Relaxed structures from a DFT study of these cases:
- MoCl5 adsorbed on a full inhibitor layer of acetic acid (bound by AcOH → C2H3O2* + ½ H2; 7.6 per nm²) on bare Ru(0001)
- the reaction MoCl5 → MoCl4* + Cl* at a full inhibitor layer of acetic acid (bound by AcOH → C2H3O2* + ½ H2; 7.6 per nm²) on bare Ru(0001)
- the reaction [C2H3O2]* + MoCl5 → Cl* + [C2H3O2]MoCl4* at a full inhibitor layer of acetic acid (bound by AcOH → C2H3O2* + ½ H2; 7.6 per nm²) on bare Ru(0001)
- MoCl5 adsorbed on a full inhibitor layer of acetic acid (bound by AcOH → C2H3O2* + ½ H2; 7.6 per nm²), less one molecule per cell, on bare Ru(0001)
- the reaction MoCl5 → MoCl4* + Cl* at a full inhibitor layer of acetic acid (bound by AcOH → C2H3O2* + ½ H2; 7.6 per nm²), less one molecule per cell, on bare Ru(0001)
- the reaction [C2H3O2]* + MoCl5 → Cl* + [C2H3O2]MoCl4* at a full inhibitor layer of acetic acid (bound by AcOH → C2H3O2* + ½ H2; 7.6 per nm²), less one molecule per cell, on bare Ru(0001)

They can include metastable forms and reference structures, such as a clean host or a free molecule. Learned potentials proposed many of the starting structures, and made any amorphous part.

A slab (C24Cl5H36MoO24Ru100, net moment 1.8 μB), relaxed in r2SCAN+rVV10 with the first 50 atoms held:
190
Lattice="13.485 0 0 -6.7425 11.6784 0 0 0 30" pbc="T T F"
Ru 0 1.557 6
Ru 2.697 1.557 6
Ru 5.394 1.557 6
Ru 8.091 1.557 6
Ru 10.788 1.557 6
Ru -1.349 3.893 6
Ru 1.348 3.893 6
Ru 4.045 3.893 6
Ru 6.742 3.893 6
Ru 9.439 3.893 6
Ru -2.697 6.229 6
Ru 0 6.229 6
Ru 2.697 6.229 6
Ru 5.394 6.229 6
Ru 8.091 6.229 6
Ru -4.046 8.564 6
Ru -1.349 8.564 6
Ru 1.348 8.564 6
Ru 4.045 8.564 6
Ru 6.742 8.564 6
Ru -5.394 10.9 6
Ru -2.697 10.9 6
Ru 0 10.9 6
Ru 2.697 10.9 6
Ru 5.394 10.9 6
Ru 1.348 0.779 8.126
Ru 4.045 0.779 8.126
Ru 6.742 0.779 8.126
Ru 9.439 0.779 8.126
Ru 12.136 0.779 8.126
Ru 0 3.114 8.126
Ru 2.697 3.114 8.126
Ru 5.394 3.114 8.126
Ru 8.091 3.114 8.126
Ru 10.788 3.114 8.126
Ru -1.349 5.45 8.126
Ru 1.348 5.45 8.126
Ru 4.045 5.45 8.126
Ru 6.742 5.45 8.126
Ru 9.439 5.45 8.126
Ru -2.697 7.786 8.126
Ru 0 7.786 8.126
Ru 2.697 7.786 8.126
Ru 5.394 7.786 8.126
Ru 8.091 7.786 8.126
Ru -4.046 10.121 8.126
Ru -1.349 10.121 8.126
Ru 1.348 10.121 8.126
Ru 4.045 10.121 8.126
Ru 6.742 10.121 8.126
Ru 0.003 1.561 10.248
Ru 4.049 3.889 10.247
Ru -2.704 6.228 10.246
Ru 2.687 6.223 10.241
Ru 5.388 6.223 10.249
Ru 1.35 8.567 10.249
Ru 4.044 8.57 10.244
Ru 2.7 1.552 10.255
Ru 5.399 1.555 10.257
Ru 8.089 1.557 10.254
Ru 10.793 1.561 10.26
Ru -1.348 3.892 10.256
Ru 1.351 3.896 10.253
Ru 6.748 3.894 10.26
Ru 9.442 3.887 10.266
Ru -0.003 6.23 10.25
Ru 8.091 6.222 10.252
Ru -4.046 8.559 10.25
Ru -1.349 8.567 10.251
Ru 6.748 8.567 10.252
Ru -5.403 10.896 10.26
Ru -2.697 10.899 10.256
Ru -0.003 10.9 10.256
Ru 2.697 10.904 10.256
Ru 5.399 10.908 10.251
Ru 5.392 7.782 12.238
Ru 1.354 0.748 12.291
Ru 6.777 0.75 12.3
Ru 4.075 0.793 12.297
Ru 9.485 0.796 12.304
Ru 12.141 0.778 12.295
Ru 0.039 3.113 12.295
Ru 2.678 3.12 12.29
Ru 5.395 3.09 12.293
Ru 8.098 3.125 12.305
Ru 10.824 3.141 12.31
Ru -1.371 5.445 12.282
Ru 4.038 5.443 12.272
Ru 9.399 5.442 12.306
Ru 1.335 5.483 12.297
Ru 6.683 5.471 12.307
Ru -2.693 7.795 12.286
Ru 0.024 7.773 12.285
Ru 2.731 7.803 12.278
Ru 8.083 7.786 12.283
Ru -4.065 10.146 12.3
Ru -1.368 10.093 12.299
Ru 1.336 10.136 12.296
Ru 4.044 10.103 12.283
Ru 6.727 10.074 12.308
O 1.404 0.574 14.337
O 6.951 0.567 14.341
O 12.004 0.75 14.334
O 5.341 2.893 14.34
O 0.265 3.096 14.344
O 2.502 3.144 14.345
O 8.134 3.314 14.347
O -1.45 5.329 14.322
O 4.112 5.456 14.311
O 0.177 7.641 14.322
O -2.627 7.948 14.312
O 2.999 7.923 14.339
O 7.955 7.85 14.322
O -1.481 9.88 14.333
O 4.018 9.909 14.344
O 9.762 0.845 14.354
O 4.231 0.948 14.351
O 11.015 3.339 14.381
O 9.148 5.318 14.355
O 6.342 5.606 14.401
O 1.293 5.704 14.351
O 6.658 9.678 14.378
O 1.275 10.28 14.353
O -4.162 10.355 14.372
C 10.891 0.81 14.926
C 4.845 1.889 14.927
C 1.384 3.102 14.929
C -1.926 4.336 14.938
C 8.569 4.349 14.928
C 5.202 5.483 14.94
C 0.788 6.711 14.923
C 7.284 8.724 14.934
C -2.071 8.915 14.905
C 3.55 8.897 14.93
C -4.736 11.324 14.947
C 0.772 11.283 14.937
C 10.905 0.825 16.422
C 5.007 1.812 16.412
C 1.381 3.092 16.425
C -1.849 4.392 16.428
C 8.408 4.396 16.416
C 5.101 5.355 16.431
C 0.896 6.829 16.407
C 7.195 8.575 16.421
C 3.695 8.81 16.419
C -2.101 8.916 16.391
C 0.821 11.331 16.428
C -4.728 11.392 16.441
H 6.502 7.76 16.634
H 5.992 2.184 16.687
H 7.387 4.122 16.665
H 5.27 4.31 16.684
H -0.812 4.531 16.722
H 3.88 7.781 16.717
H 0.999 7.873 16.693
H 1.038 0.043 16.795
H 2.748 0.457 16.75
H 7.714 0.677 16.762
H 4.895 0.789 16.758
H 11.879 1.14 16.788
H 10.117 1.476 16.797
H 0.486 2.603 16.802
H 2.265 2.594 16.808
H 1.396 4.125 16.778
H -2.4 5.264 16.781
H 8.644 5.383 16.809
H 4.098 5.619 16.76
H 1.743 6.259 16.783
H -2.797 8.17 16.765
H 8.162 8.292 16.836
H -1.098 8.691 16.764
H 4.503 9.451 16.759
H -2.371 9.906 16.752
H 1.607 10.694 16.819
H -0.125 10.977 16.84
H 3.958 11.497 16.788
H 4.257 2.433 16.904
H 11.249 3.491 16.891
H 9.061 3.654 16.874
H -0.018 6.469 16.882
H 2.769 9.117 16.907
H 6.828 9.478 16.898
H -4.459 10.447 16.901
H 5.853 5.943 16.951
Cl -1.739 6.778 19.072
Cl -1.84 11.112 19.105
Cl 0.591 8.999 19.442
Cl -4.12 8.888 19.633
Mo -1.757 8.937 19.865
Cl -1.661 8.923 22.077

A slab (C24Cl5H36MoO24Ru100, net moment 1.8 μB), relaxed in r2SCAN+rVV10 with the first 50 atoms held:
190
Lattice="13.485 0 0 -6.7425 11.6784 0 0 0 30" pbc="T T F"
Ru 0 1.557 6
Ru 2.697 1.557 6
Ru 5.394 1.557 6
Ru 8.091 1.557 6
Ru 10.788 1.557 6
Ru -1.349 3.893 6
Ru 1.348 3.893 6
Ru 4.045 3.893 6
Ru 6.742 3.893 6
Ru 9.439 3.893 6
Ru -2.697 6.229 6
Ru 0 6.229 6
Ru 2.697 6.229 6
Ru 5.394 6.229 6
Ru 8.091 6.229 6
Ru -4.046 8.564 6
Ru -1.349 8.564 6
Ru 1.348 8.564 6
Ru 4.045 8.564 6
Ru 6.742 8.564 6
Ru -5.394 10.9 6
Ru -2.697 10.9 6
Ru 0 10.9 6
Ru 2.697 10.9 6
Ru 5.394 10.9 6
Ru 1.348 0.779 8.126
Ru 4.045 0.779 8.126
Ru 6.742 0.779 8.126
Ru 9.439 0.779 8.126
Ru 12.136 0.779 8.126
Ru 0 3.114 8.126
Ru 2.697 3.114 8.126
Ru 5.394 3.114 8.126
Ru 8.091 3.114 8.126
Ru 10.788 3.114 8.126
Ru -1.349 5.45 8.126
Ru 1.348 5.45 8.126
Ru 4.045 5.45 8.126
Ru 6.742 5.45 8.126
Ru 9.439 5.45 8.126
Ru -2.697 7.786 8.126
Ru 0 7.786 8.126
Ru 2.697 7.786 8.126
Ru 5.394 7.786 8.126
Ru 8.091 7.786 8.126
Ru -4.046 10.121 8.126
Ru -1.349 10.121 8.126
Ru 1.348 10.121 8.126
Ru 4.045 10.121 8.126
Ru 6.742 10.121 8.126
Ru 0.003 1.562 10.247
Ru 4.05 3.889 10.247
Ru 2.687 6.223 10.241
Ru 5.388 6.223 10.248
Ru 1.349 8.562 10.244
Ru 4.044 8.569 10.242
Ru 2.699 10.906 10.248
Ru 5.4 10.909 10.248
Ru 2.701 1.552 10.255
Ru 5.398 1.556 10.256
Ru 8.089 1.556 10.251
Ru 10.793 1.561 10.259
Ru -1.348 3.893 10.256
Ru 1.351 3.895 10.252
Ru 6.748 3.894 10.256
Ru 9.442 3.888 10.265
Ru -2.704 6.23 10.25
Ru -0.004 6.23 10.251
Ru 8.093 6.223 10.252
Ru -4.044 8.557 10.254
Ru -1.351 8.566 10.256
Ru 6.748 8.566 10.251
Ru -5.402 10.896 10.258
Ru -2.697 10.898 10.257
Ru -0.007 10.9 10.252
Ru 5.391 7.782 12.236
Ru 1.353 0.749 12.289
Ru 6.777 0.75 12.298
Ru 4.076 0.795 12.301
Ru 9.486 0.794 12.303
Ru 12.139 0.779 12.294
Ru 0.038 3.113 12.294
Ru 2.678 3.119 12.291
Ru 5.395 3.089 12.293
Ru 8.097 3.123 12.299
Ru 10.823 3.142 12.309
Ru -1.372 5.446 12.286
Ru 4.038 5.444 12.275
Ru 9.396 5.441 12.309
Ru 1.335 5.482 12.293
Ru 6.683 5.47 12.302
Ru -2.693 7.797 12.301
Ru 0.024 7.773 12.289
Ru 2.733 7.803 12.28
Ru 8.08 7.788 12.287
Ru -4.065 10.146 12.299
Ru -1.369 10.092 12.305
Ru 1.34 10.135 12.271
Ru 4.044 10.103 12.278
Ru 6.726 10.078 12.302
O 6.939 0.541 14.341
O 1.403 0.576 14.338
O 11.999 0.755 14.329
O 5.342 2.896 14.34
O 0.261 3.095 14.342
O 2.5 3.145 14.347
O 8.128 3.302 14.333
O -1.453 5.33 14.332
O 4.124 5.466 14.319
O 1.298 5.696 14.345
O 0.182 7.635 14.336
O 2.993 7.932 14.347
O 7.933 7.861 14.334
O -2.631 7.957 14.341
O 4.009 9.918 14.335
O 1.272 10.256 14.299
O 9.757 0.841 14.351
O 4.227 0.953 14.357
O 11.01 3.339 14.382
O 9.139 5.309 14.359
O 6.356 5.606 14.385
O 6.646 9.699 14.367
O -1.484 9.885 14.354
O -4.164 10.355 14.37
C 10.887 0.818 14.926
C 4.831 1.902 14.934
C 1.38 3.096 14.929
C -1.938 4.337 14.942
C 8.556 4.335 14.924
C 5.221 5.506 14.938
C 0.793 6.698 14.922
C 7.253 8.737 14.93
C -2.08 8.929 14.934
C 3.513 8.926 14.934
C 0.718 11.218 14.906
C -4.735 11.326 14.943
C 10.91 0.852 16.419
C 4.961 1.857 16.422
C 1.368 3.073 16.424
C -1.873 4.388 16.436
C 8.381 4.366 16.408
C 5.141 5.436 16.432
C 0.908 6.788 16.411
C 7.111 8.587 16.414
C -2.111 8.927 16.429
C 3.575 8.916 16.429
C 0.703 11.127 16.387
C -4.725 11.386 16.438
H 6.322 7.859 16.604
H 5.963 2.167 16.716
H 7.371 4.047 16.651
H 5.123 4.385 16.718
H -0.833 4.484 16.736
H 1.023 7.824 16.718
H 0.556 10.091 16.678
H 6.672 0.066 16.825
H 2.712 0.485 16.752
H 4.766 0.863 16.813
H 11.858 1.251 16.772
H 10.076 1.432 16.811
H 0.494 2.539 16.788
H 2.272 2.618 16.814
H 1.329 4.101 16.787
H -2.402 5.277 16.782
H 8.578 5.359 16.806
H 4.213 5.886 16.778
H 1.753 6.202 16.765
H 3.533 7.903 16.817
H 8.031 8.195 16.843
H -3.001 8.409 16.781
H -1.24 8.386 16.799
H 4.475 9.417 16.774
H 2.724 9.461 16.84
H -2.063 9.936 16.833
H 1.67 11.461 16.769
H 4.066 11.519 16.812
H -5.715 11.662 16.799
H 4.252 2.548 16.88
H 11.191 3.5 16.894
H 9.05 3.642 16.871
H 6.001 5.893 16.911
H -0.006 6.411 16.871
H 6.828 9.523 16.887
H -4.403 10.448 16.875
Cl 7.894 1.771 18.884
Cl 0.662 9.2 19.212
Cl -1.462 11.63 19.532
Cl 3.232 11.1 19.671
Mo 0.884 11.39 19.884
Cl 0.83 11.565 22.093

A slab (C24Cl5H36MoO24Ru100, net moment 2.4 μB), relaxed in r2SCAN+rVV10 with the first 50 atoms held:
190
Lattice="13.485 0 0 -6.7425 11.6784 0 0 0 30" pbc="T T F"
Ru 0 1.557 6
Ru 2.697 1.557 6
Ru 5.394 1.557 6
Ru 8.091 1.557 6
Ru 10.788 1.557 6
Ru -1.349 3.893 6
Ru 1.348 3.893 6
Ru 4.045 3.893 6
Ru 6.742 3.893 6
Ru 9.439 3.893 6
Ru -2.697 6.229 6
Ru 0 6.229 6
Ru 2.697 6.229 6
Ru 5.394 6.229 6
Ru 8.091 6.229 6
Ru -4.046 8.564 6
Ru -1.349 8.564 6
Ru 1.348 8.564 6
Ru 4.045 8.564 6
Ru 6.742 8.564 6
Ru -5.394 10.9 6
Ru -2.697 10.9 6
Ru 0 10.9 6
Ru 2.697 10.9 6
Ru 5.394 10.9 6
Ru 1.348 0.779 8.126
Ru 4.045 0.779 8.126
Ru 6.742 0.779 8.126
Ru 9.439 0.779 8.126
Ru 12.136 0.779 8.126
Ru 0 3.114 8.126
Ru 2.697 3.114 8.126
Ru 5.394 3.114 8.126
Ru 8.091 3.114 8.126
Ru 10.788 3.114 8.126
Ru -1.349 5.45 8.126
Ru 1.348 5.45 8.126
Ru 4.045 5.45 8.126
Ru 6.742 5.45 8.126
Ru 9.439 5.45 8.126
Ru -2.697 7.786 8.126
Ru 0 7.786 8.126
Ru 2.697 7.786 8.126
Ru 5.394 7.786 8.126
Ru 8.091 7.786 8.126
Ru -4.046 10.121 8.126
Ru -1.349 10.121 8.126
Ru 1.348 10.121 8.126
Ru 4.045 10.121 8.126
Ru 6.742 10.121 8.126
Ru 0.003 1.563 10.246
Ru 2.707 1.553 10.246
Ru 8.092 1.559 10.249
Ru 1.356 3.899 10.246
Ru 4.055 3.892 10.241
Ru -2.705 6.223 10.247
Ru -0.005 6.226 10.248
Ru 2.692 6.227 10.24
Ru -4.051 8.556 10.249
Ru -1.356 8.562 10.25
Ru 1.342 8.567 10.24
Ru 5.404 1.553 10.251
Ru 10.795 1.556 10.258
Ru -1.348 3.889 10.256
Ru 6.748 3.897 10.252
Ru 9.443 3.886 10.262
Ru 5.391 6.237 10.257
Ru 8.09 6.224 10.254
Ru 4.05 8.577 10.251
Ru 6.739 8.564 10.264
Ru -5.405 10.895 10.257
Ru -2.696 10.896 10.253
Ru -0.005 10.895 10.256
Ru 2.696 10.9 10.261
Ru 5.397 10.906 10.264
Ru 6.776 0.741 12.293
Ru 1.391 0.76 12.272
Ru 4.088 0.79 12.287
Ru 9.461 0.782 12.302
Ru 12.199 0.803 12.324
Ru 0.064 3.133 12.288
Ru 2.701 3.126 12.274
Ru 5.405 3.08 12.281
Ru 8.098 3.12 12.292
Ru 10.822 3.126 12.304
Ru -1.374 5.436 12.288
Ru 4.047 5.432 12.276
Ru 9.398 5.434 12.31
Ru 1.343 5.487 12.289
Ru 6.69 5.461 12.304
Ru -2.71 7.78 12.282
Ru 0.007 7.762 12.278
Ru 2.713 7.804 12.263
Ru 5.346 7.803 12.303
Ru 8.073 7.785 12.289
Ru -4.057 10.14 12.293
Ru -1.378 10.078 12.302
Ru 1.32 10.113 12.291
Ru 6.739 10.087 12.323
Ru 4.028 10.171 12.309
O 6.867 0.498 14.344
O 1.639 0.653 14.294
O 5.381 2.864 14.331
O 0.358 3.232 14.33
O 2.589 3.174 14.324
O 8.156 3.256 14.322
O -1.463 5.293 14.339
O 4.158 5.352 14.321
O 1.303 5.713 14.349
O 0.103 7.601 14.321
O -2.674 7.891 14.317
O 2.831 7.91 14.301
O 7.932 7.861 14.314
O 9.577 0.687 14.352
O 4.263 0.928 14.35
O 10.991 3.305 14.353
O 9.145 5.276 14.364
O 6.397 5.439 14.376
O 5.057 7.885 14.382
O -1.525 9.818 14.362
O 6.806 9.803 14.398
O 1.146 10.183 14.351
O -4.098 10.344 14.375
O 3.885 10.385 14.36
Cl 12.455 0.88 14.59
C 4.859 1.879 14.921
C 1.473 3.179 14.913
C -1.919 4.27 14.924
C 8.597 4.279 14.918
C 5.267 5.338 14.925
C 0.737 6.687 14.915
C 3.923 7.995 14.923
C -2.106 8.842 14.918
C 7.346 8.793 14.931
C 0.574 11.15 14.925
C -4.609 11.362 14.922
C 3.464 11.433 14.938
C 4.976 1.854 16.415
C 1.464 3.137 16.407
C -1.769 4.218 16.411
C 8.505 4.251 16.41
C 5.211 5.22 16.419
C 0.799 6.779 16.409
C 3.832 8.208 16.402
C 7.33 8.639 16.423
C -2.118 8.788 16.415
C 0.415 11.089 16.414
C -4.707 11.453 16.411
C 3.626 11.536 16.43
H 2.975 8.845 16.603
H -0.648 11.076 16.638
H 2.528 0.682 16.75
H 10.259 0.895 16.736
H 6.018 2.022 16.685
H 7.558 3.808 16.704
H 5.76 4.339 16.729
H -0.736 4.422 16.667
H 4.177 5.136 16.749
H 6.842 7.693 16.652
H 0.967 7.815 16.694
H 4.609 11.169 16.711
H -5.764 11.555 16.662
H 4.639 0.906 16.82
H 0.675 2.472 16.757
H 4.384 2.661 16.843
H 2.425 2.816 16.793
H 11.439 3.236 16.79
H 9.285 3.596 16.796
H 1.262 4.135 16.794
H 8.616 5.246 16.836
H 1.595 6.155 16.807
H -0.155 6.46 16.832
H -2.75 7.969 16.753
H -1.102 8.633 16.774
H 8.356 8.564 16.782
H 4.736 8.668 16.785
H -2.47 9.735 16.821
H 0.873 10.187 16.813
H 7.596 0.294 16.877
H -2.384 4.99 16.876
H 5.687 6.08 16.887
H 3.669 7.259 16.908
H 6.818 9.461 16.916
H -4.286 10.591 16.913
H 2.878 10.936 16.944
Cl -0.419 0.897 18.897
Cl 9.826 2.612 19.441
Cl -0.156 4.341 19.59
Mo 12.014 2.533 20.069
Cl 11.857 2 22.252

A slab (C24Cl5H36MoO24Ru100, net moment 2.4 μB), relaxed in r2SCAN+rVV10 with the first 50 atoms held:
190
Lattice="13.485 0 0 -6.7425 11.6784 0 0 0 30" pbc="T T F"
Ru 0 1.557 6
Ru 2.697 1.557 6
Ru 5.394 1.557 6
Ru 8.091 1.557 6
Ru 10.788 1.557 6
Ru -1.349 3.893 6
Ru 1.348 3.893 6
Ru 4.045 3.893 6
Ru 6.742 3.893 6
Ru 9.439 3.893 6
Ru -2.697 6.229 6
Ru 0 6.229 6
Ru 2.697 6.229 6
Ru 5.394 6.229 6
Ru 8.091 6.229 6
Ru -4.046 8.564 6
Ru -1.349 8.564 6
Ru 1.348 8.564 6
Ru 4.045 8.564 6
Ru 6.742 8.564 6
Ru -5.394 10.9 6
Ru -2.697 10.9 6
Ru 0 10.9 6
Ru 2.697 10.9 6
Ru 5.394 10.9 6
Ru 1.348 0.779 8.126
Ru 4.045 0.779 8.126
Ru 6.742 0.779 8.126
Ru 9.439 0.779 8.126
Ru 12.136 0.779 8.126
Ru 0 3.114 8.126
Ru 2.697 3.114 8.126
Ru 5.394 3.114 8.126
Ru 8.091 3.114 8.126
Ru 10.788 3.114 8.126
Ru -1.349 5.45 8.126
Ru 1.348 5.45 8.126
Ru 4.045 5.45 8.126
Ru 6.742 5.45 8.126
Ru 9.439 5.45 8.126
Ru -2.697 7.786 8.126
Ru 0 7.786 8.126
Ru 2.697 7.786 8.126
Ru 5.394 7.786 8.126
Ru 8.091 7.786 8.126
Ru -4.046 10.121 8.126
Ru -1.349 10.121 8.126
Ru 1.348 10.121 8.126
Ru 4.045 10.121 8.126
Ru 6.742 10.121 8.126
Ru 0.004 1.563 10.246
Ru 2.707 1.553 10.246
Ru 8.091 1.559 10.248
Ru 1.356 3.899 10.246
Ru 4.055 3.892 10.241
Ru -2.705 6.223 10.248
Ru -0.005 6.225 10.248
Ru 2.692 6.227 10.239
Ru -4.051 8.557 10.25
Ru -1.356 8.562 10.249
Ru 1.342 8.567 10.238
Ru 4.051 8.575 10.249
Ru 5.404 1.552 10.251
Ru 10.796 1.557 10.257
Ru -1.348 3.889 10.257
Ru 6.748 3.897 10.252
Ru 9.444 3.887 10.264
Ru 5.392 6.237 10.257
Ru 8.09 6.225 10.255
Ru 6.74 8.564 10.264
Ru -5.404 10.895 10.258
Ru -2.696 10.896 10.254
Ru -0.005 10.895 10.255
Ru 2.695 10.9 10.258
Ru 5.398 10.906 10.261
Ru 6.776 0.742 12.293
Ru 1.39 0.761 12.273
Ru 4.088 0.791 12.288
Ru 9.46 0.781 12.296
Ru 12.199 0.803 12.323
Ru 0.064 3.133 12.289
Ru 2.701 3.126 12.274
Ru 5.406 3.08 12.281
Ru 8.099 3.119 12.291
Ru 10.822 3.126 12.308
Ru -1.374 5.436 12.29
Ru 4.048 5.432 12.276
Ru 9.398 5.434 12.313
Ru 1.343 5.486 12.289
Ru 6.691 5.461 12.304
Ru -2.709 7.781 12.283
Ru 0.007 7.763 12.276
Ru 2.713 7.803 12.261
Ru 5.346 7.802 12.302
Ru 8.073 7.786 12.29
Ru -4.057 10.141 12.294
Ru -1.378 10.079 12.302
Ru 1.32 10.113 12.29
Ru 6.739 10.087 12.322
Ru 4.028 10.169 12.3
O 6.868 0.498 14.343
O 1.635 0.654 14.297
O 9.577 0.682 14.342
O 5.383 2.864 14.33
O 0.358 3.233 14.332
O 2.59 3.175 14.324
O 8.158 3.252 14.321
O -1.461 5.296 14.342
O 4.16 5.352 14.321
O 1.303 5.716 14.349
O 0.103 7.604 14.318
O -2.673 7.894 14.319
O 2.831 7.909 14.299
O 7.929 7.864 14.316
O 3.887 10.38 14.344
O 4.263 0.93 14.353
O 10.994 3.308 14.363
O 9.143 5.273 14.368
O 6.398 5.439 14.374
O 5.057 7.884 14.378
O -1.526 9.822 14.36
O 6.802 9.804 14.397
O 1.146 10.184 14.351
O -4.102 10.346 14.379
Cl 12.453 0.88 14.591
C 4.861 1.881 14.922
C 1.474 3.18 14.913
C -1.918 4.275 14.932
C 8.593 4.276 14.92
C 5.268 5.338 14.925
C 0.74 6.694 14.912
C 3.923 7.995 14.921
C -2.11 8.85 14.918
C 7.341 8.795 14.932
C 0.575 11.151 14.925
C -4.615 11.363 14.926
C 3.466 11.426 14.921
C 4.98 1.859 16.416
C 1.467 3.138 16.408
C -1.774 4.237 16.422
C 8.488 4.25 16.413
C 5.215 5.225 16.419
C 0.809 6.794 16.406
C 3.834 8.213 16.399
C 7.32 8.643 16.424
C -2.128 8.802 16.416
C 0.419 11.092 16.415
C -4.712 11.453 16.416
C 3.629 11.522 16.411
H 2.978 8.847 16.605
H -0.643 11.088 16.642
H 10.284 0.887 16.707
H 6.024 2.014 16.685
H 7.571 3.746 16.7
H -0.737 4.426 16.676
H 5.786 4.36 16.735
H 6.833 7.696 16.654
H 0.968 7.833 16.686
H 4.604 11.129 16.689
H -5.766 11.574 16.675
H 2.546 0.67 16.753
H 4.633 0.915 16.825
H 0.657 2.5 16.757
H 4.399 2.675 16.842
H 2.419 2.786 16.789
H 11.419 3.268 16.82
H 9.304 3.65 16.812
H 1.303 4.146 16.789
H 4.184 5.121 16.75
H 8.531 5.254 16.829
H 1.615 6.181 16.801
H -0.141 6.467 16.832
H -2.787 8.007 16.755
H -1.118 8.615 16.777
H 8.345 8.569 16.787
H 4.737 8.677 16.781
H -2.448 9.762 16.816
H 0.87 10.187 16.816
H 7.606 0.294 16.878
H -2.377 5.03 16.867
H 5.669 6.1 16.883
H 3.678 7.266 16.913
H 6.804 9.462 16.917
H -4.303 10.583 16.915
H 2.866 10.939 16.922
Cl 12.74 1.196 18.847
Cl 9.066 1.809 19.256
Cl 4.119 9.915 19.619
Mo 10.842 0.505 19.88
Cl 11.05 0.94 22.074
